Relaxed point defects in BaLu2Te4 (Pnma)

Each is one defect in a periodic cell, named by the atoms that it adds and removes. Nearby atoms may have rearranged, and its site needn't be the most stable one. Unless it was free, the lattice is the bulk crystal's, which may come from another functional.

One interstitial Lu atom (Ba12Lu25Te48, charge +3), relaxed in r2SCAN:
85
Lattice="0 -13.2435 0 -13.6626 0 0 0 0 -16.0379" pbc="T T T"
Te -5.214 -12.183 -15.609
Te -5.213 -7.686 -15.61
Te -5.02 -3.311 -15.626
Te -1.292 -12.105 -14.874
Te -1.293 -7.759 -14.872
Te -1.191 -3.31 -14.801
Lu -7.996 -12.105 -14.469
Lu -7.995 -7.759 -14.468
Lu -12.894 -9.931 -14.251
Lu -7.639 -3.31 -14.324
Lu -13.032 -5.658 -14.133
Lu -13.031 -0.961 -14.133
Te -10.912 -12.151 -13.507
Te -10.913 -7.713 -13.507
Ba -3.66 -9.936 -13.324
Ba -3.593 -5.533 -13.287
Te -10.9 -3.309 -13.297
Ba -3.592 -1.095 -13.286
Te -7.263 -9.931 -12.579
Te -7.228 -5.59 -12.546
Te -7.231 -1.028 -12.546
Te -0.429 -9.933 -11.484
Te -0.417 -5.523 -11.414
Te -0.417 -1.099 -11.414
Ba -10.44 -9.932 -10.707
Ba -10.411 -5.581 -10.597
Ba -10.411 -1.041 -10.595
Te -4.054 -12.135 -10.536
Te -4.054 -7.735 -10.537
Te -4.072 -3.312 -10.536
Lu -6.036 -9.933 -9.777
Lu -6.026 -5.543 -9.754
Lu -6.027 -1.08 -9.753
Lu -1.154 -12.102 -9.534
Lu -1.153 -7.763 -9.533
Lu -1.176 -3.311 -9.518
Te -8.044 -3.312 -9.285
Te -8.049 -12.112 -9.22
Te -8.049 -7.751 -9.22
Te -12.009 -3.313 -8.465
Te -12.006 -12.106 -8.437
Te -12.006 -7.758 -8.435
Te -1.751 -5.531 -7.564
Te -1.754 -1.09 -7.565
Te -1.715 -9.932 -7.514
Te -5.583 -9.931 -6.817
Te -5.602 -5.541 -6.811
Te -5.602 -1.082 -6.811
Lu -12.612 -5.524 -6.496
Lu -12.614 -1.097 -6.501
Lu -12.565 -9.932 -6.419
Lu -7.562 -3.311 -6.377
Lu -7.602 -12.098 -6.276
Lu -7.604 -7.764 -6.275
Te -9.62 -5.563 -5.712
Te -9.621 -1.052 -5.721
Te -9.626 -9.931 -5.496
Ba -3.272 -12.137 -5.294
Ba -3.269 -7.727 -5.292
Ba -3.276 -3.312 -5.32
Te -13.318 -3.309 -4.553
Te -13.273 -12.173 -4.515
Te -13.275 -7.692 -4.514
Te -6.465 -3.313 -3.504
Te -6.493 -12.165 -3.442
Te -6.491 -7.705 -3.439
Ba -10.034 -3.298 -3.325
Ba -10.078 -12.154 -2.764
Ba -10.079 -7.702 -2.762
Te -2.836 -9.935 -2.479
Te -2.791 -5.537 -2.496
Te -2.79 -1.089 -2.499
Lu -0.833 -12.073 -1.789
Lu -0.832 -7.798 -1.785
Lu -0.884 -3.315 -1.762
Lu -5.709 -5.499 -1.59
Lu -5.709 -1.123 -1.592
Lu -5.792 -9.935 -1.538
Te -12.443 -9.935 -1.191
Te -12.411 -5.463 -1.154
Te -12.412 -1.164 -1.15
Te -8.604 -9.932 -0.448
Te -8.588 -5.364 -0.419
Te -8.589 -1.258 -0.422
Lu -10.743 -3.315 -0.028

Te in place of one Lu atom (Ba12Lu23Te49, charge +1), relaxed in r2SCAN:
84
Lattice="0 -13.2435 0 -13.6626 0 0 0 0 -16.0379" pbc="T T T"
Te -5.127 -7.718 -15.59
Te -5.123 -3.324 -15.591
Te -5.148 -12.141 -15.52
Te -1.242 -12.139 -14.845
Te -1.23 -7.716 -14.844
Te -1.227 -3.317 -14.845
Lu -7.959 -7.678 -14.542
Lu -7.952 -3.364 -14.534
Te -7.902 -12.14 -14.42
Lu -12.886 -9.903 -14.276
Lu -12.87 -5.516 -14.268
Lu -12.88 -1.129 -14.277
Te -10.915 -12.137 -13.485
Te -10.873 -7.724 -13.533
Te -10.871 -3.313 -13.533
Ba -3.547 -9.91 -13.293
Ba -3.574 -5.523 -13.314
Ba -3.541 -1.132 -13.296
Te -7.238 -9.887 -12.58
Te -7.215 -5.521 -12.588
Te -7.23 -1.149 -12.586
Te -0.384 -9.931 -11.475
Te -0.395 -5.516 -11.479
Te -0.383 -1.104 -11.477
Ba -10.437 -9.923 -10.714
Ba -10.416 -5.52 -10.738
Ba -10.436 -1.111 -10.715
Te -4.047 -12.14 -10.541
Te -4.053 -7.733 -10.522
Te -4.052 -3.303 -10.531
Lu -6.036 -5.511 -9.784
Lu -6.023 -9.954 -9.74
Lu -6.023 -1.077 -9.741
Lu -1.109 -12.139 -9.563
Lu -1.112 -7.722 -9.564
Lu -1.111 -3.312 -9.565
Te -8.056 -12.138 -9.215
Te -8.04 -7.735 -9.248
Te -8.045 -3.292 -9.245
Te -11.965 -12.14 -8.461
Te -11.965 -7.721 -8.46
Te -11.966 -3.317 -8.461
Te -1.704 -9.931 -7.574
Te -1.716 -5.515 -7.577
Te -1.702 -1.103 -7.574
Te -5.608 -9.935 -6.798
Te -5.619 -5.519 -6.819
Te -5.605 -1.105 -6.798
Lu -12.557 -9.933 -6.471
Lu -12.568 -5.519 -6.472
Lu -12.555 -1.104 -6.47
Lu -7.632 -7.728 -6.269
Lu -7.628 -3.311 -6.269
Lu -7.619 -12.142 -6.238
Te -9.62 -9.936 -5.516
Te -9.628 -5.519 -5.535
Te -9.619 -1.102 -5.515
Ba -3.239 -12.14 -5.298
Ba -3.254 -7.724 -5.301
Ba -3.25 -3.312 -5.3
Te -13.272 -12.141 -4.56
Te -13.294 -7.729 -4.566
Te -13.287 -3.31 -4.564
Te -6.472 -7.728 -3.46
Te -6.468 -3.314 -3.456
Te -6.434 -12.145 -3.441
Ba -10.118 -7.731 -2.753
Ba -10.105 -3.306 -2.754
Ba -10.083 -12.14 -2.727
Te -2.782 -9.944 -2.495
Te -2.785 -5.52 -2.517
Te -2.783 -1.097 -2.494
Lu -0.766 -12.145 -1.767
Lu -0.784 -7.725 -1.767
Lu -0.779 -3.319 -1.769
Lu -5.697 -9.9 -1.577
Lu -5.702 -5.521 -1.55
Lu -5.696 -1.138 -1.571
Te -12.425 -9.933 -1.194
Te -12.435 -5.522 -1.199
Te -12.423 -1.109 -1.195
Te -8.548 -5.52 -0.501
Te -8.499 -9.943 -0.436
Te -8.499 -1.096 -0.433

Te in place of one Lu atom (Ba12Lu23Te49, charge -1), relaxed in r2SCAN:
84
Lattice="0 -13.2435 0 -13.6626 0 0 0 0 -16.0379" pbc="T T T"
Te -5.07 -7.677 -15.551
Te -5.074 -3.361 -15.548
Te -5.072 -12.142 -15.433
Te -1.197 -7.724 -14.854
Te -1.2 -3.312 -14.851
Te -1.2 -12.139 -14.848
Lu -7.903 -7.715 -14.499
Lu -7.903 -3.32 -14.5
Lu -7.906 -12.14 -14.437
Lu -12.855 -9.933 -14.3
Lu -12.862 -5.516 -14.279
Lu -12.856 -1.098 -14.3
Te -10.859 -7.715 -13.557
Te -10.861 -3.32 -13.559
Te -10.867 -12.14 -13.543
Ba -3.555 -9.917 -13.28
Ba -3.554 -5.521 -13.271
Ba -3.554 -1.127 -13.279
Te -7.172 -9.86 -12.613
Te -7.228 -5.515 -12.567
Te -7.174 -1.173 -12.612
Te -0.385 -9.916 -11.487
Te -0.401 -5.519 -11.485
Te -0.385 -1.12 -11.486
Ba -10.402 -9.924 -10.77
Ba -10.399 -1.114 -10.771
Ba -10.422 -5.52 -10.746
Te -4.043 -12.142 -10.526
Te -4.083 -7.731 -10.498
Te -4.083 -3.309 -10.496
Lu -6.108 -9.986 -9.77
Lu -6.075 -5.521 -9.781
Lu -6.104 -1.055 -9.766
Te -8.073 -12.14 -9.641
Lu -1.125 -12.141 -9.61
Lu -1.161 -7.711 -9.576
Lu -1.159 -3.326 -9.575
Te -8.087 -7.711 -9.201
Te -8.084 -3.328 -9.202
Te -11.975 -12.141 -8.467
Te -12.014 -7.727 -8.485
Te -12.01 -3.312 -8.488
Te -1.827 -9.938 -7.613
Te -1.728 -5.52 -7.55
Te -1.824 -1.099 -7.615
Te -5.813 -10.052 -6.761
Te -5.604 -5.522 -6.812
Te -5.808 -0.984 -6.761
Lu -12.699 -9.938 -6.525
Lu -12.56 -5.518 -6.484
Lu -12.695 -1.101 -6.523
Lu -7.613 -7.708 -6.239
Lu -7.61 -3.323 -6.24
Te -8.131 -12.132 -6.086
Te -9.794 -9.778 -5.547
Te -9.635 -5.514 -5.475
Te -9.787 -1.253 -5.546
Ba -3.325 -12.142 -5.268
Ba -3.304 -7.765 -5.28
Ba -3.309 -3.282 -5.285
Te -13.297 -12.14 -4.587
Te -13.282 -7.728 -4.58
Te -13.285 -3.309 -4.579
Te -6.431 -7.753 -3.424
Te -6.429 -3.288 -3.427
Te -6.145 -12.143 -3.213
Ba -9.822 -12.138 -2.837
Ba -10.049 -7.719 -2.653
Ba -10.051 -3.315 -2.654
Te -2.723 -9.921 -2.479
Te -2.745 -5.523 -2.533
Te -2.724 -1.124 -2.482
Lu -0.728 -12.147 -1.775
Lu -0.738 -7.746 -1.775
Lu -0.741 -3.299 -1.772
Lu -5.674 -5.519 -1.552
Lu -5.63 -9.945 -1.441
Lu -5.631 -1.095 -1.443
Te -12.365 -9.961 -1.22
Te -12.405 -5.521 -1.2
Te -12.365 -1.084 -1.221
Te -8.491 -5.517 -0.454
Te -8.483 -9.942 -0.423
Te -8.484 -1.091 -0.423

Ba in place of one Lu atom (Ba13Lu23Te48, charge -1), loosely relaxed in r2SCAN:
84
Lattice="0 -13.2435 0 -13.6626 0 0 0 0 -16.0379" pbc="T T T"
Te -5.107 -12.143 -15.558
Te -5.105 -7.728 -15.599
Te -5.107 -3.316 -15.599
Te -1.207 -12.139 -14.833
Te -1.214 -7.731 -14.821
Te -1.214 -3.304 -14.822
Lu -7.915 -12.141 -14.484
Lu -7.918 -7.714 -14.507
Lu -7.918 -3.322 -14.508
Lu -12.861 -9.933 -14.27
Lu -12.861 -1.099 -14.271
Lu -12.875 -5.516 -14.245
Te -10.859 -12.14 -13.541
Te -10.863 -7.717 -13.544
Te -10.864 -3.319 -13.543
Ba -3.559 -9.939 -13.317
Ba -3.575 -5.523 -13.341
Ba -3.56 -1.107 -13.319
Te -7.151 -9.872 -12.647
Te -7.217 -5.515 -12.576
Te -7.154 -1.163 -12.645
Te -0.357 -9.936 -11.469
Te -0.375 -5.514 -11.469
Te -0.353 -1.097 -11.469
Ba -10.396 -9.919 -10.767
Ba -10.394 -1.12 -10.768
Ba -10.401 -5.518 -10.735
Te -4.022 -7.702 -10.565
Te -4.023 -3.34 -10.564
Te -3.971 -12.143 -10.519
Lu -6 -9.909 -9.821
Lu -6.051 -5.519 -9.779
Lu -6 -1.131 -9.819
Te -7.978 -12.14 -9.688
Lu -1.105 -7.727 -9.563
Lu -1.105 -3.303 -9.56
Lu -1.044 -12.139 -9.537
Te -8.062 -7.727 -9.225
Te -8.063 -3.31 -9.225
Te -11.963 -7.722 -8.464
Te -11.962 -3.313 -8.465
Te -11.853 -12.141 -8.395
Te -1.684 -9.935 -7.573
Te -1.704 -5.516 -7.583
Te -1.684 -1.098 -7.572
Te -5.543 -9.789 -6.893
Te -5.542 -1.249 -6.895
Te -5.615 -5.519 -6.817
Ba -7.934 -12.141 -6.451
Lu -12.552 -5.517 -6.466
Lu -12.557 -9.902 -6.431
Lu -12.555 -1.135 -6.429
Lu -7.629 -7.703 -6.234
Lu -7.628 -3.332 -6.234
Te -9.634 -5.516 -5.484
Ba -3.355 -12.141 -5.335
Te -9.785 -9.666 -5.322
Ba -3.263 -7.71 -5.297
Ba -3.263 -3.324 -5.298
Te -9.784 -1.37 -5.319
Te -13.308 -12.14 -4.561
Te -13.346 -7.685 -4.548
Te -13.348 -3.351 -4.547
Te -6.403 -12.143 -3.406
Te -6.44 -7.73 -3.443
Te -6.441 -3.317 -3.443
Ba -10.075 -12.141 -2.725
Ba -10.119 -7.673 -2.626
Ba -10.119 -3.357 -2.624
Te -2.792 -9.941 -2.516
Te -2.8 -5.519 -2.48
Te -2.791 -1.099 -2.517
Lu -0.802 -12.143 -1.776
Lu -0.817 -7.738 -1.76
Lu -0.817 -3.305 -1.76
Lu -5.722 -9.957 -1.545
Lu -5.714 -5.522 -1.549
Lu -5.719 -1.086 -1.548
Te -12.45 -9.935 -1.199
Te -12.478 -5.52 -1.168
Te -12.45 -1.104 -1.199
Te -8.532 -9.936 -0.438
Te -8.52 -5.518 -0.437
Te -8.529 -1.1 -0.44
